Relaxed structures from a DFT study of Mg on Ir's site at the coherent twin boundary on (111) in Ir (Fm-3m)

They can include metastable forms and reference structures, such as a clean host or a free molecule. Learned potentials proposed many of the starting structures, and made any amorphous part.

A guest at one site (Ir191Mg), relaxed in r2SCAN:
192
Lattice="8.1569 -4.7094 0 0 9.4187 0 0 0 35.5277" pbc="T T T"
Ir 2.719 0.001 -0.003
Ir 5.439 -0.001 -0.001
Ir 1.36 2.354 -0.003
Ir 4.078 2.354 -0.003
Ir 2.719 4.711 -0.001
Ir 8.155 4.708 -0.001
Ir 5.438 -3.14 2.215
Ir 1.359 -0.784 2.213
Ir 4.079 -0.784 2.213
Ir 6.8 -0.787 2.225
Ir 0.001 1.569 2.213
Ir 2.719 1.57 2.224
Ir 5.437 1.569 2.213
Ir 1.361 3.924 2.213
Ir 4.077 3.924 2.213
Ir 6.794 3.923 2.225
Ir 0 6.279 2.215
Ir 2.719 6.283 2.225
Ir 6.801 -3.92 4.443
Ir 5.433 -1.569 4.443
Ir 8.147 -1.564 4.426
Ir 1.361 0.786 4.445
Ir 4.077 0.786 4.445
Ir 6.794 0.789 4.443
Ir 2.719 3.138 4.445
Ir 5.448 3.145 4.426
Ir 1.357 5.489 4.443
Ir 4.081 5.489 4.443
Ir 0.005 7.849 4.443
Ir 2.719 7.838 4.426
Ir 4.075 -2.353 6.651
Ir 6.8 -2.353 6.651
Ir 0.013 0.007 6.659
Ir 2.719 -0.004 6.65
Ir 5.425 0.007 6.659
Ir 1.356 2.357 6.65
Ir 4.082 2.357 6.65
Ir 6.795 2.357 6.651
Ir 0 4.706 6.651
Ir 2.719 4.695 6.659
Ir 5.438 4.706 6.651
Ir 1.363 7.065 6.651
Ir 5.438 -3.14 8.878
Ir 8.145 -3.146 8.878
Ir 4.09 -0.792 8.878
Ir 6.797 -0.784 8.878
Mg 2.719 1.57 8.878
Ir 5.45 1.564 8.878
Ir 1.359 3.938 8.878
Ir 4.079 3.938 8.878
Ir 6.798 3.925 8.878
Ir 0 6.279 8.878
Ir 2.719 6.278 8.878
Ir 1.348 8.627 8.878
Ir 4.075 -2.353 11.106
Ir 6.8 -2.353 11.106
Ir 0.013 0.007 11.098
Ir 2.719 -0.004 11.107
Ir 5.425 0.007 11.098
Ir 1.356 2.357 11.107
Ir 4.082 2.357 11.107
Ir 6.795 2.357 11.106
Ir 0 4.706 11.106
Ir 2.719 4.695 11.098
Ir 5.438 4.706 11.106
Ir 1.363 7.065 11.106
Ir 6.801 -3.92 13.314
Ir 5.433 -1.569 13.314
Ir 8.147 -1.564 13.331
Ir 1.361 0.786 13.312
Ir 4.077 0.786 13.312
Ir 6.794 0.789 13.314
Ir 2.719 3.138 13.312
Ir 5.448 3.145 13.331
Ir 1.357 5.489 13.314
Ir 4.081 5.489 13.314
Ir 0.005 7.849 13.314
Ir 2.719 7.838 13.331
Ir 5.438 -3.14 15.542
Ir 1.359 -0.784 15.543
Ir 4.079 -0.784 15.543
Ir 6.8 -0.787 15.532
Ir 0.001 1.569 15.543
Ir 2.719 1.57 15.533
Ir 5.437 1.569 15.543
Ir 1.361 3.924 15.543
Ir 4.077 3.924 15.543
Ir 6.794 3.923 15.532
Ir 0 6.279 15.542
Ir 2.719 6.283 15.532
Ir 4.078 -2.356 17.761
Ir 6.797 -2.354 17.761
Ir 2.719 0.001 17.76
Ir 5.439 -0.001 17.758
Ir 1.36 2.354 17.76
Ir 4.078 2.354 17.76
Ir 6.798 2.355 17.761
Ir -0.001 4.71 17.761
Ir 2.719 4.711 17.758
Ir 5.439 4.71 17.761
Ir 8.155 4.708 17.758
Ir 1.36 7.063 17.761
Ir 6.797 -3.924 19.979
Ir 2.719 -1.569 19.98
Ir 5.438 -1.57 19.979
Ir 1.361 0.786 19.982
Ir 4.077 0.786 19.982
Ir 6.798 0.785 19.979
Ir 0 3.139 19.98
Ir 2.719 3.138 19.982
Ir 5.438 3.139 19.98
Ir 1.359 5.494 19.979
Ir 4.079 5.494 19.979
Ir 0 7.849 19.979
Ir 5.438 -3.14 22.204
Ir 1.359 -0.785 22.204
Ir 4.079 -0.785 22.204
Ir 6.797 -0.785 22.202
Ir 0 1.57 22.204
Ir 2.719 1.57 22.205
Ir 5.438 1.57 22.204
Ir 1.359 3.925 22.204
Ir 4.079 3.925 22.204
Ir 6.798 3.925 22.202
Ir 0 6.279 22.204
Ir 2.719 6.279 22.202
Ir 4.078 -2.355 24.413
Ir 6.797 -2.354 24.413
Ir 2.719 0 24.412
Ir 5.439 0 24.413
Ir 1.36 2.355 24.412
Ir 4.078 2.355 24.412
Ir 6.797 2.355 24.413
Ir 0 4.709 24.413
Ir 2.719 4.71 24.413
Ir 5.438 4.709 24.413
Ir 8.156 4.709 24.413
Ir 1.36 7.064 24.413
Ir 6.797 -3.924 26.642
Ir 2.719 -1.57 26.642
Ir 5.438 -1.57 26.642
Ir 1.36 0.785 26.642
Ir 4.078 0.785 26.642
Ir 6.798 0.785 26.642
Ir 0 3.139 26.642
Ir 2.719 3.139 26.642
Ir 5.438 3.139 26.642
Ir 1.359 5.494 26.642
Ir 4.079 5.494 26.642
Ir 0 7.849 26.642
Ir 4.078 -2.355 28.872
Ir 6.797 -2.354 28.872
Ir 2.719 0 28.872
Ir 5.439 0 28.872
Ir 1.36 2.355 28.872
Ir 4.078 2.355 28.872
Ir 6.797 2.355 28.872
Ir 0 4.709 28.872
Ir 2.719 4.71 28.872
Ir 5.438 4.709 28.872
Ir 8.156 4.709 28.872
Ir 1.36 7.064 28.872
Ir 5.438 -3.14 31.08
Ir 1.359 -0.785 31.08
Ir 4.079 -0.785 31.08
Ir 6.797 -0.785 31.083
Ir 0 1.57 31.08
Ir 2.719 1.57 31.08
Ir 5.438 1.57 31.08
Ir 1.359 3.925 31.08
Ir 4.079 3.925 31.08
Ir 6.798 3.925 31.083
Ir 0 6.279 31.08
Ir 2.719 6.279 31.083
Ir 6.797 -3.924 33.305
Ir 2.719 -1.569 33.304
Ir 5.438 -1.57 33.305
Ir 1.361 0.786 33.303
Ir 4.077 0.786 33.303
Ir 6.798 0.785 33.305
Ir 0 3.139 33.304
Ir 2.719 3.138 33.303
Ir 5.438 3.139 33.304
Ir 1.359 5.494 33.305
Ir 4.079 5.494 33.305
Ir 0 7.849 33.305
Ir 4.078 -2.356 35.524
Ir 6.797 -2.354 35.524
Ir 6.798 2.355 35.524
Ir -0.001 4.71 35.524
Ir 5.439 4.71 35.524
Ir 1.36 7.063 35.524

A guest at one site (Ir191Mg), relaxed in r2SCAN:
192
Lattice="8.1569 -4.7094 0 0 9.4187 0 0 0 35.5277" pbc="T T T"
Ir 4.082 -2.356 0.004
Ir 0 0 -0.001
Ir 4.075 2.353 0.004
Ir 0 4.713 0.004
Ir 5.432 -3.136 2.204
Ir 1.358 -0.784 2.217
Ir 4.075 -0.781 2.218
Ir 6.796 -0.79 2.218
Ir 0 1.568 2.217
Ir 2.725 1.573 2.204
Ir 5.443 1.571 2.218
Ir 1.361 3.919 2.218
Ir 4.082 3.929 2.218
Ir 6.799 3.925 2.217
Ir 0 6.272 2.204
Ir 2.714 6.28 2.218
Ir 6.79 -3.92 4.427
Ir 5.436 -1.571 4.442
Ir 1.366 0.789 4.427
Ir 4.078 0.788 4.442
Ir 6.8 0.784 4.442
Ir 2.721 3.138 4.442
Ir 1.357 5.493 4.442
Ir 4.079 5.497 4.442
Ir 0 7.841 4.427
Ir 2.708 -1.564 4.452
Ir 0 3.127 4.452
Ir 5.448 3.146 4.452
Ir 5.438 0 6.647
Ir 2.719 4.709 6.647
Ir 4.079 -2.355 6.652
Ir 6.798 -2.356 6.651
Mg 0 0 6.67
Ir 2.717 0.001 6.651
Ir 1.359 2.353 6.651
Ir 4.078 2.355 6.652
Ir 6.799 2.356 6.651
Ir 0 4.71 6.652
Ir 5.44 4.71 6.651
Ir 1.358 7.065 6.651
Ir 5.447 -3.145 8.87
Ir 1.372 -0.792 8.89
Ir 4.078 -0.785 8.878
Ir 6.797 -0.786 8.878
Ir 0 1.585 8.89
Ir 2.71 1.564 8.87
Ir 5.438 1.57 8.878
Ir 1.359 3.924 8.878
Ir 4.079 3.925 8.878
Ir 6.785 3.917 8.89
Ir 0 6.29 8.87
Ir 2.718 6.28 8.878
Ir 4.079 -2.355 11.11
Ir 6.793 -2.354 11.111
Ir 0 0 11.082
Ir 2.721 0.003 11.111
Ir 5.438 0 11.108
Ir 1.363 2.355 11.111
Ir 4.078 2.354 11.11
Ir 6.799 2.351 11.111
Ir 0 4.71 11.11
Ir 2.719 4.709 11.108
Ir 5.436 4.713 11.111
Ir 1.358 7.06 11.111
Ir 6.799 -3.925 13.316
Ir 2.719 -1.57 13.319
Ir 5.438 -1.57 13.317
Ir 1.358 0.784 13.316
Ir 4.078 0.785 13.317
Ir 6.798 0.785 13.317
Ir 0 3.139 13.319
Ir 2.719 3.139 13.317
Ir 5.438 3.14 13.319
Ir 1.359 5.495 13.317
Ir 4.079 5.494 13.317
Ir 0 7.851 13.316
Ir 5.438 -3.139 15.541
Ir 1.359 -0.785 15.54
Ir 4.079 -0.784 15.541
Ir 6.797 -0.785 15.541
Ir 0 1.569 15.54
Ir 2.719 1.57 15.541
Ir 5.438 1.569 15.541
Ir 1.36 3.925 15.541
Ir 4.078 3.925 15.541
Ir 6.798 3.925 15.54
Ir 0 6.279 15.541
Ir 2.719 6.279 15.541
Ir 4.079 -2.355 17.759
Ir 6.798 -2.355 17.761
Ir 0 0 17.761
Ir 2.719 0 17.761
Ir 5.438 0 17.76
Ir 1.359 2.354 17.761
Ir 4.078 2.354 17.759
Ir 6.798 2.355 17.761
Ir 0 4.71 17.759
Ir 2.719 4.709 17.76
Ir 5.438 4.709 17.761
Ir 1.359 7.064 17.761
Ir 6.797 -3.924 19.981
Ir 2.719 -1.57 19.981
Ir 5.438 -1.57 19.981
Ir 1.36 0.785 19.981
Ir 4.079 0.785 19.981
Ir 6.797 0.785 19.981
Ir 0 3.14 19.981
Ir 2.719 3.14 19.981
Ir 5.438 3.139 19.981
Ir 1.36 5.494 19.981
Ir 4.078 5.494 19.981
Ir 0 7.849 19.981
Ir 5.438 -3.14 22.204
Ir 1.359 -0.785 22.205
Ir 4.079 -0.785 22.204
Ir 6.797 -0.785 22.204
Ir 0 1.57 22.205
Ir 2.719 1.57 22.204
Ir 5.438 1.57 22.204
Ir 1.359 3.925 22.204
Ir 4.078 3.924 22.204
Ir 6.798 3.925 22.205
Ir 0 6.279 22.204
Ir 2.719 6.279 22.204
Ir 4.078 -2.355 24.413
Ir 6.797 -2.354 24.413
Ir 0 0 24.412
Ir 2.719 0 24.413
Ir 5.438 0 24.413
Ir 1.36 2.355 24.413
Ir 4.078 2.355 24.413
Ir 6.797 2.354 24.413
Ir 0 4.709 24.413
Ir 2.719 4.709 24.413
Ir 5.438 4.709 24.413
Ir 1.36 7.064 24.413
Ir 6.798 -3.925 26.642
Ir 2.719 -1.57 26.642
Ir 5.438 -1.57 26.642
Ir 1.359 0.785 26.642
Ir 4.078 0.785 26.642
Ir 6.797 0.785 26.642
Ir 0 3.14 26.642
Ir 2.719 3.139 26.642
Ir 5.438 3.139 26.642
Ir 1.36 5.495 26.642
Ir 4.079 5.494 26.642
Ir 0 7.849 26.642
Ir 4.078 -2.354 28.873
Ir 6.797 -2.354 28.871
Ir 0 0 28.872
Ir 2.72 0 28.871
Ir 5.438 0 28.871
Ir 1.36 2.355 28.871
Ir 4.079 2.355 28.873
Ir 6.797 2.354 28.871
Ir 0 4.709 28.873
Ir 2.719 4.709 28.871
Ir 5.437 4.709 28.871
Ir 1.36 7.064 28.871
Ir 5.438 -3.14 31.08
Ir 1.358 -0.784 31.077
Ir 4.078 -0.785 31.081
Ir 6.797 -0.785 31.081
Ir 0 1.569 31.077
Ir 2.719 1.57 31.08
Ir 5.438 1.57 31.081
Ir 1.36 3.924 31.081
Ir 4.078 3.925 31.081
Ir 6.798 3.925 31.077
Ir 0 6.28 31.08
Ir 2.719 6.279 31.081
Ir 6.798 -3.925 33.303
Ir 2.719 -1.57 33.304
Ir 5.437 -1.57 33.303
Ir 1.359 0.785 33.303
Ir 4.079 0.785 33.303
Ir 6.798 0.784 33.303
Ir 0 3.14 33.304
Ir 2.72 3.14 33.303
Ir 5.437 3.139 33.304
Ir 1.359 5.494 33.303
Ir 4.078 5.495 33.303
Ir 0 7.849 33.303
Ir 6.798 -2.354 35.519
Ir 2.719 -0.001 35.519
Ir 5.438 0 35.523
Ir 1.359 2.356 35.519
Ir 6.796 2.355 35.519
Ir 2.719 4.709 35.523
Ir 5.437 4.708 35.519
Ir 1.361 7.064 35.519

A guest at one site (Ir191Mg), relaxed in r2SCAN:
192
Lattice="8.1569 -4.7094 0 0 9.4187 0 0 0 35.5277" pbc="T T T"
Ir 5.435 0.004 -0.002
Ir 8.155 -0.005 -0.002
Ir 6.802 2.355 -0.002
Ir 2.721 4.705 -0.002
Ir 5.441 4.713 -0.002
Ir 4.073 7.065 -0.002
Ir 5.439 -3.136 2.218
Ir 8.151 -3.136 2.202
Ir 4.068 -0.779 2.226
Ir 6.795 -0.787 2.218
Ir 2.725 1.573 2.202
Ir 5.437 1.573 2.218
Ir 1.359 3.913 2.226
Ir 4.081 3.922 2.218
Ir 6.807 3.93 2.226
Ir 0.003 6.279 2.218
Ir 2.716 6.279 2.218
Ir 1.359 8.627 2.202
Ir 6.796 -3.924 4.44
Ir 5.437 -1.569 4.441
Ir 8.156 -1.569 4.44
Mg 1.359 0.785 4.429
Ir 4.08 0.785 4.44
Ir 6.797 0.785 4.441
Ir 2.72 3.14 4.44
Ir 5.439 3.14 4.441
Ir 1.359 5.493 4.441
Ir 4.078 5.494 4.441
Ir 0 7.848 4.44
Ir 2.719 7.848 4.44
Ir 4.08 -2.352 6.648
Ir 6.807 -2.36 6.638
Ir 5.436 -0.003 6.648
Ir 4.068 2.349 6.638
Ir 6.795 2.357 6.648
Ir 0.003 4.71 6.648
Ir 2.716 4.71 6.648
Ir 5.439 4.706 6.648
Ir 1.359 7.076 6.638
Ir 0 0 6.662
Ir 2.719 0 6.662
Ir 1.359 2.354 6.662
Ir 8.154 -3.138 8.882
Ir 4.08 -0.786 8.895
Ir 6.802 -0.785 8.876
Ir 2.721 1.571 8.882
Ir 5.436 1.566 8.876
Ir 8.154 1.574 8.876
Ir 1.359 3.927 8.895
Ir 4.074 3.924 8.876
Ir 6.795 3.923 8.895
Ir 2.721 6.283 8.876
Ir 5.44 6.275 8.876
Ir 1.359 8.631 8.882
Ir 4.081 -2.354 11.109
Ir 6.797 -2.355 11.109
Ir 0 0 11.11
Ir 2.719 0 11.11
Ir 5.439 -0.002 11.109
Ir 1.359 2.355 11.11
Ir 4.078 2.355 11.109
Ir 6.795 2.355 11.109
Ir 0.002 4.711 11.109
Ir 2.717 4.711 11.109
Ir 5.437 4.707 11.109
Ir 1.359 7.064 11.109
Ir 6.797 -3.924 13.318
Ir 2.719 -1.57 13.318
Ir 5.438 -1.57 13.318
Ir 1.359 0.785 13.318
Ir 4.079 0.785 13.318
Ir 6.797 0.785 13.315
Ir 0 3.139 13.318
Ir 2.719 3.139 13.318
Ir 5.438 3.14 13.318
Ir 1.359 5.494 13.318
Ir 4.078 5.494 13.315
Ir 0 7.849 13.318
Ir 5.439 -3.139 15.541
Ir 1.359 -0.785 15.541
Ir 4.079 -0.785 15.541
Ir 6.797 -0.786 15.541
Ir 0 1.57 15.541
Ir 2.719 1.57 15.541
Ir 5.437 1.57 15.541
Ir 1.359 3.925 15.541
Ir 4.078 3.924 15.541
Ir 6.797 3.924 15.541
Ir 0.001 6.28 15.541
Ir 2.718 6.28 15.541
Ir 4.079 -2.355 17.761
Ir 6.797 -2.355 17.761
Ir 0 0 17.761
Ir 2.719 0 17.761
Ir 5.438 0 17.761
Ir 1.359 2.355 17.761
Ir 4.078 2.355 17.761
Ir 6.797 2.354 17.761
Ir 0 4.71 17.761
Ir 2.719 4.71 17.761
Ir 5.438 4.709 17.761
Ir 1.359 7.064 17.761
Ir 6.797 -3.924 19.981
Ir 2.719 -1.57 19.981
Ir 5.438 -1.57 19.981
Ir 1.359 0.785 19.982
Ir 4.078 0.785 19.981
Ir 6.797 0.785 19.981
Ir 0 3.139 19.981
Ir 2.719 3.139 19.981
Ir 5.438 3.14 19.981
Ir 1.359 5.494 19.981
Ir 4.078 5.494 19.981
Ir 0 7.849 19.981
Ir 5.438 -3.139 22.204
Ir 1.359 -0.785 22.204
Ir 4.079 -0.785 22.204
Ir 6.797 -0.785 22.204
Ir 0 1.57 22.204
Ir 2.719 1.57 22.204
Ir 5.438 1.57 22.204
Ir 1.359 3.925 22.204
Ir 4.079 3.924 22.204
Ir 6.797 3.924 22.204
Ir 0 6.279 22.204
Ir 2.719 6.279 22.204
Ir 4.078 -2.355 24.413
Ir 6.797 -2.354 24.412
Ir 0 0 24.412
Ir 2.719 0 24.412
Ir 5.438 0 24.413
Ir 1.359 2.354 24.412
Ir 4.079 2.355 24.412
Ir 6.797 2.355 24.413
Ir 0 4.709 24.413
Ir 2.719 4.709 24.413
Ir 5.438 4.709 24.413
Ir 1.359 7.064 24.412
Ir 6.797 -3.924 26.641
Ir 2.719 -1.57 26.641
Ir 5.437 -1.57 26.644
Ir 1.359 0.785 26.642
Ir 4.079 0.785 26.641
Ir 6.797 0.785 26.641
Ir 0 3.14 26.641
Ir 2.719 3.14 26.641
Ir 5.438 3.14 26.644
Ir 1.359 5.494 26.644
Ir 4.078 5.494 26.641
Ir 0 7.849 26.641
Ir 4.079 -2.355 28.872
Ir 6.798 -2.355 28.871
Ir 0.001 0.001 28.869
Ir 2.718 0.001 28.869
Ir 5.438 0 28.872
Ir 1.359 2.354 28.869
Ir 4.078 2.355 28.871
Ir 6.797 2.355 28.872
Ir 0 4.71 28.872
Ir 2.719 4.71 28.872
Ir 5.438 4.709 28.872
Ir 1.359 7.064 28.871
Ir 5.437 -3.139 31.079
Ir 1.359 -0.785 31.079
Ir 4.079 -0.785 31.081
Ir 6.796 -0.785 31.079
Ir 0 1.57 31.079
Ir 2.719 1.57 31.079
Ir 5.438 1.57 31.079
Ir 1.359 3.925 31.081
Ir 4.079 3.925 31.079
Ir 6.797 3.924 31.081
Ir 0 6.278 31.079
Ir 2.719 6.278 31.079
Ir 6.797 -3.925 33.299
Ir 2.72 -1.57 33.299
Ir 5.441 -1.571 33.31
Ir 1.359 0.785 33.307
Ir 4.079 0.784 33.299
Ir 6.797 0.785 33.303
Ir 0.001 3.14 33.299
Ir 2.718 3.14 33.299
Ir 5.435 3.138 33.31
Ir 1.359 5.498 33.31
Ir 4.078 5.494 33.303
Ir -0.001 7.849 33.299
Ir 6.791 -2.351 35.51
Ir 0.001 0.001 35.523
Ir 2.718 0.001 35.523
Ir 1.359 2.353 35.523
Ir 4.085 2.359 35.51
Ir 1.359 7.056 35.51

A guest at one site (Ir191Mg), relaxed in r2SCAN:
192
Lattice="8.1569 -4.7094 0 0 9.4187 0 0 0 35.5277" pbc="T T T"
Ir 6.798 -2.352 -0.003
Ir 0.011 0.006 0.007
Ir 5.427 0.006 0.007
Ir 8.155 -0.002 -0.003
Ir 6.796 2.358 -0.003
Ir 2.719 4.697 0.007
Ir 5.44 4.707 -0.003
Ir 1.363 7.063 -0.003
Ir 4.075 7.063 -0.003
Ir 5.438 -3.14 2.217
Ir 8.154 -3.14 2.216
Ir 4.08 -0.787 2.216
Ir 6.798 -0.785 2.217
Mg 2.719 1.57 2.217
Ir 5.44 1.569 2.216
Ir 1.359 3.927 2.216
Ir 4.079 3.927 2.216
Ir 6.797 3.924 2.217
Ir 0 6.279 2.217
Ir 2.719 6.279 2.217
Ir 1.358 8.632 2.216
Ir 2.719 -1.558 4.429
Ir 5.44 -1.567 4.44
Ir 6.796 0.782 4.44
Ir 0.01 3.134 4.429
Ir 5.428 3.134 4.429
Ir 8.155 3.142 4.44
Ir 1.363 5.495 4.44
Ir 4.075 5.495 4.44
Ir 6.799 5.491 4.44
Ir 1.352 0.781 4.454
Ir 4.085 0.781 4.454
Ir 2.719 3.148 4.454
Ir 6.801 -2.359 6.647
Ir 4.08 -2.35 6.647
Ir 2.719 0.002 6.65
Ir 1.361 2.354 6.65
Ir 4.077 2.354 6.65
Ir 6.794 2.351 6.647
Ir 0.005 4.708 6.647
Ir 5.433 4.708 6.647
Ir 1.358 7.069 6.647
Ir 5.446 -0.005 6.663
Ir 2.719 4.719 6.663
Ir 8.148 4.704 6.663
Ir 5.438 -3.14 8.88
Ir 1.36 -0.785 8.884
Ir 4.078 -0.785 8.884
Ir 6.793 -0.783 8.872
Ir 0 1.57 8.884
Ir 2.719 1.57 8.875
Ir 5.438 1.57 8.884
Ir 1.359 3.924 8.884
Ir 4.079 3.924 8.884
Ir 6.801 3.927 8.872
Ir 0 6.279 8.88
Ir 2.719 6.274 8.872
Ir 6.796 -2.353 11.108
Ir 0 0 11.111
Ir 2.719 0 11.109
Ir 5.438 0 11.111
Ir 8.155 0 11.108
Ir 1.359 2.355 11.109
Ir 4.079 2.355 11.109
Ir 6.798 2.356 11.108
Ir 2.719 4.709 11.111
Ir 5.44 4.709 11.108
Ir 1.361 7.062 11.108
Ir 4.077 7.062 11.108
Ir 6.797 -3.925 13.318
Ir 2.719 -1.57 13.317
Ir 5.438 -1.57 13.318
Ir 1.359 0.785 13.318
Ir 4.079 0.785 13.318
Ir 6.798 0.785 13.318
Ir 0 3.14 13.317
Ir 2.719 3.14 13.318
Ir 5.438 3.14 13.317
Ir 1.36 5.495 13.318
Ir 4.078 5.495 13.318
Ir 0 7.849 13.318
Ir 5.438 -3.14 15.542
Ir 1.36 -0.785 15.541
Ir 4.078 -0.785 15.541
Ir 6.797 -0.785 15.539
Ir 0 1.57 15.541
Ir 2.719 1.57 15.54
Ir 5.438 1.57 15.541
Ir 1.359 3.924 15.541
Ir 4.079 3.924 15.541
Ir 6.798 3.925 15.539
Ir 0 6.279 15.542
Ir 2.719 6.279 15.539
Ir 4.078 -2.354 17.761
Ir 6.798 -2.355 17.761
Ir 0 0 17.761
Ir 2.719 0 17.761
Ir 5.438 0 17.761
Ir 1.36 2.355 17.761
Ir 4.078 2.355 17.761
Ir 6.797 2.355 17.761
Ir 0 4.709 17.761
Ir 2.719 4.71 17.761
Ir 5.438 4.709 17.761
Ir 1.36 7.064 17.761
Ir 6.797 -3.925 19.981
Ir 2.719 -1.57 19.981
Ir 5.438 -1.57 19.981
Ir 1.359 0.785 19.98
Ir 4.079 0.785 19.98
Ir 6.797 0.784 19.981
Ir 0 3.14 19.981
Ir 2.719 3.14 19.98
Ir 5.438 3.14 19.981
Ir 1.36 5.495 19.981
Ir 4.078 5.495 19.981
Ir 0 7.849 19.981
Ir 5.438 -3.14 22.204
Ir 1.36 -0.785 22.204
Ir 4.078 -0.785 22.204
Ir 6.797 -0.785 22.204
Ir 0 1.57 22.204
Ir 2.719 1.57 22.203
Ir 5.438 1.57 22.204
Ir 1.359 3.924 22.204
Ir 4.079 3.924 22.204
Ir 6.797 3.925 22.204
Ir 0 6.279 22.204
Ir 2.719 6.279 22.204
Ir 4.078 -2.355 24.412
Ir 6.797 -2.355 24.412
Ir 0 0 24.413
Ir 2.719 0 24.411
Ir 5.438 0 24.413
Ir 1.36 2.355 24.411
Ir 4.078 2.355 24.411
Ir 6.798 2.355 24.412
Ir 0 4.71 24.412
Ir 2.719 4.71 24.413
Ir 5.438 4.71 24.412
Ir 1.359 7.064 24.412
Ir 6.797 -3.924 26.643
Ir 2.719 -1.569 26.642
Ir 5.438 -1.57 26.643
Ir 1.36 0.785 26.639
Ir 4.078 0.785 26.639
Ir 6.797 0.785 26.643
Ir 0.001 3.139 26.642
Ir 2.719 3.139 26.639
Ir 5.437 3.139 26.642
Ir 1.359 5.494 26.643
Ir 4.079 5.494 26.643
Ir 0 7.849 26.643
Ir 4.078 -2.355 28.87
Ir 6.797 -2.354 28.87
Ir 2.719 0.001 28.871
Ir 5.439 -0.001 28.872
Ir 1.36 2.354 28.871
Ir 4.078 2.354 28.871
Ir 6.798 2.355 28.87
Ir -0.001 4.71 28.87
Ir 2.719 4.711 28.872
Ir 5.439 4.71 28.87
Ir 8.155 4.709 28.872
Ir 1.36 7.063 28.87
Ir 5.438 -3.14 31.079
Ir 1.359 -0.785 31.075
Ir 4.079 -0.785 31.075
Ir 6.801 -0.787 31.087
Ir 0 1.569 31.075
Ir 2.719 1.57 31.083
Ir 5.438 1.569 31.075
Ir 1.36 3.925 31.075
Ir 4.078 3.925 31.075
Ir 6.794 3.923 31.087
Ir 0 6.279 31.079
Ir 2.719 6.283 31.087
Ir 6.801 -3.92 33.305
Ir 5.432 -1.569 33.305
Ir 8.15 -1.566 33.29
Ir 1.361 0.786 33.303
Ir 4.077 0.786 33.303
Ir 6.794 0.789 33.305
Ir 2.719 3.138 33.303
Ir 5.444 3.143 33.29
Ir 1.358 5.489 33.305
Ir 4.08 5.489 33.305
Ir 0.006 7.85 33.305
Ir 2.719 7.842 33.29
Ir 2.719 -0.007 35.51
Ir 1.354 2.358 35.51
Ir 4.084 2.358 35.51
